Relaxed structures from a DFT study of SiCH2CHCH2 adsorbed on Si-terminated NiSi2(111)

They can include metastable forms and reference structures, such as a clean host or a free molecule. Learned potentials proposed many of the starting structures, and made any amorphous part.

A slab (C3H5Ni36Si73), relaxed in rev-vdW-DF2 with the first 54 atoms held:
117
Lattice="11.5344 0 0 -5.7672 9.9891 0 0 0 27.5" pbc="T T F"
Si 0 2.22 6
Si 3.845 2.22 6
Si 7.69 2.22 6
Si -1.922 5.55 6
Si 1.922 5.55 6
Si 5.767 5.55 6
Si -3.845 8.879 6
Si 0 8.879 6
Si 3.845 8.879 6
Ni 1.922 1.11 6.785
Ni 5.767 1.11 6.785
Ni 9.612 1.11 6.785
Ni 0 4.44 6.785
Ni 3.845 4.44 6.785
Ni 7.69 4.44 6.785
Ni -1.922 7.769 6.785
Ni 1.922 7.769 6.785
Ni 5.767 7.769 6.785
Si 0 0 7.57
Si 3.845 0 7.57
Si 7.69 0 7.57
Si -1.922 3.33 7.57
Si 1.922 3.33 7.57
Si 5.767 3.33 7.57
Si -3.845 6.659 7.57
Si 0 6.659 7.57
Si 3.845 6.659 7.57
Si 1.922 1.11 9.139
Si 5.767 1.11 9.139
Si 9.612 1.11 9.139
Si 0 4.44 9.139
Si 3.845 4.44 9.139
Si 7.69 4.44 9.139
Si -1.922 7.769 9.139
Si 1.922 7.769 9.139
Si 5.767 7.769 9.139
Ni 0 0 9.924
Ni 3.845 0 9.924
Ni 7.69 0 9.924
Ni -1.922 3.33 9.924
Ni 1.922 3.33 9.924
Ni 5.767 3.33 9.924
Ni -3.845 6.659 9.924
Ni 0 6.659 9.924
Ni 3.845 6.659 9.924
Si 0 2.22 10.709
Si 3.845 2.22 10.709
Si 7.69 2.22 10.709
Si -1.922 5.55 10.709
Si 1.922 5.55 10.709
Si 5.767 5.55 10.709
Si -3.845 8.879 10.709
Si 0 8.879 10.709
Si 3.845 8.879 10.709
Si 0.035 0.016 12.278
Si -1.892 3.334 12.279
Si 1.949 3.296 12.273
Si 5.802 3.317 12.285
Si -3.822 6.648 12.282
Si 0.018 6.614 12.277
Si 3.878 6.64 12.282
Si -1.89 9.964 12.273
Si 1.965 9.982 12.279
Ni 7.739 2.214 13.047
Ni 1.947 5.493 13.037
Ni 0.033 8.838 13.025
Ni -3.814 8.878 13.043
Ni 3.902 8.889 13.041
Ni 0.017 2.236 13.099
Ni 3.876 2.185 13.056
Ni -1.908 5.541 13.097
Ni 5.798 5.532 13.057
Si 1.972 7.733 13.71
Si 5.819 1.081 13.788
Si 1.939 1.106 13.861
Si 9.642 1.105 13.896
Si 3.882 4.402 13.855
Si 7.713 4.419 13.912
Si 0.016 4.451 13.942
Si -1.9 7.766 13.866
Si 5.816 7.753 13.854
Si 3.922 2.145 15.439
Si 1.99 5.453 15.445
Si 0.09 8.786 15.397
Si -3.815 8.874 15.432
Si 3.936 8.872 15.439
Si 7.741 2.212 15.46
Si 0.02 2.254 15.501
Si 5.807 5.545 15.451
Si -1.91 5.553 15.528
Ni 2.086 7.651 15.915
Ni 5.887 0.997 16.035
Ni 1.942 1.119 16.155
Ni 9.635 1.093 16.217
Ni 3.924 4.346 16.154
Ni 7.687 4.408 16.234
Ni -1.888 7.796 16.161
Ni 5.837 7.76 16.164
Ni 0.021 4.506 16.28
Si 1.964 3.338 16.936
Si 3.906 6.595 16.873
Si -3.792 6.661 16.939
Si 1.946 9.778 16.891
Si -5.724 9.974 16.904
Si 3.874 0.031 16.987
Si 5.782 3.212 17.029
Si -1.901 3.32 16.958
Si 0.156 6.872 17.031
Si 5.319 1.285 18.356
C 0.542 7.847 18.709
C 1.463 9.12 18.678
H -0.446 8.115 19.121
H 2.428 8.845 19.141
C 6.632 0.343 19.414
H 0.984 7.105 19.395
H 7.427 1.077 19.636
H 6.176 0.061 20.379

A slab (C3H5Ni36Si73), relaxed in rev-vdW-DF2 with the first 54 atoms held:
117
Lattice="11.5344 0 0 -5.7672 9.9891 0 0 0 27.5" pbc="T T F"
Si 0 2.22 6
Si 3.845 2.22 6
Si 7.69 2.22 6
Si -1.922 5.55 6
Si 1.922 5.55 6
Si 5.767 5.55 6
Si -3.845 8.879 6
Si 0 8.879 6
Si 3.845 8.879 6
Ni 1.922 1.11 6.785
Ni 5.767 1.11 6.785
Ni 9.612 1.11 6.785
Ni 0 4.44 6.785
Ni 3.845 4.44 6.785
Ni 7.69 4.44 6.785
Ni -1.922 7.769 6.785
Ni 1.922 7.769 6.785
Ni 5.767 7.769 6.785
Si 0 0 7.57
Si 3.845 0 7.57
Si 7.69 0 7.57
Si -1.922 3.33 7.57
Si 1.922 3.33 7.57
Si 5.767 3.33 7.57
Si -3.845 6.659 7.57
Si 0 6.659 7.57
Si 3.845 6.659 7.57
Si 1.922 1.11 9.139
Si 5.767 1.11 9.139
Si 9.612 1.11 9.139
Si 0 4.44 9.139
Si 3.845 4.44 9.139
Si 7.69 4.44 9.139
Si -1.922 7.769 9.139
Si 1.922 7.769 9.139
Si 5.767 7.769 9.139
Ni 0 0 9.924
Ni 3.845 0 9.924
Ni 7.69 0 9.924
Ni -1.922 3.33 9.924
Ni 1.922 3.33 9.924
Ni 5.767 3.33 9.924
Ni -3.845 6.659 9.924
Ni 0 6.659 9.924
Ni 3.845 6.659 9.924
Si 0 2.22 10.709
Si 3.845 2.22 10.709
Si 7.69 2.22 10.709
Si -1.922 5.55 10.709
Si 1.922 5.55 10.709
Si 5.767 5.55 10.709
Si -3.845 8.879 10.709
Si 0 8.879 10.709
Si 3.845 8.879 10.709
Si -1.893 3.309 12.275
Si 1.958 3.309 12.273
Si 5.8 3.325 12.27
Si -3.808 6.647 12.274
Si 0.032 6.637 12.272
Si 3.872 6.65 12.277
Si -5.734 9.968 12.279
Si -1.879 9.964 12.274
Si 1.947 9.966 12.277
Ni 3.893 2.198 13.045
Ni 7.711 2.203 13.049
Ni 0.036 2.199 13.058
Ni -1.888 5.528 13.057
Ni 1.956 5.528 13.054
Ni 5.802 5.549 13.068
Ni 0.036 8.846 13.093
Ni -3.798 8.862 13.061
Ni 3.871 8.864 13.063
Si 1.969 1.094 13.821
Si 9.642 1.096 13.826
Si 0.038 4.423 13.848
Si 3.883 4.417 13.828
Si 7.724 4.422 13.838
Si 5.806 1.083 13.861
Si -1.889 7.738 13.88
Si 1.968 7.738 13.886
Si 5.806 7.773 13.854
Si 0.054 2.189 15.443
Si 3.924 2.201 15.422
Si 7.726 2.201 15.43
Si -1.847 5.5 15.437
Si 1.945 5.494 15.435
Si 5.816 5.552 15.433
Si -3.758 8.845 15.451
Si 0.059 8.83 15.487
Si 3.876 8.838 15.463
Ni 2.009 1.092 16.1
Ni 9.642 1.084 16.108
Ni 3.899 4.419 16.114
Ni 7.736 4.428 16.133
Ni 5.832 7.809 16.15
Ni 5.828 1.072 16.168
Ni 0.046 4.383 16.165
Ni -1.868 7.712 16.203
Ni 1.982 7.706 16.209
Si 0.066 0.04 16.871
Si -1.898 3.298 16.88
Si 2.003 3.303 16.884
Si 5.815 3.307 16.898
Si 0.056 6.598 16.931
Si -1.871 9.964 16.9
Si 1.99 9.957 16.911
Si -3.79 6.626 16.967
Si 3.903 6.607 16.981
Si 5.796 6.83 18.364
C 0.141 0.294 18.838
H -0.323 1.284 18.964
H 1.2 0.299 19.134
H 4.05 9.237 19.292
C 5.141 9.201 19.405
C 5.713 8.04 19.986
H 6.747 8.128 20.342
H 5.067 7.468 20.66
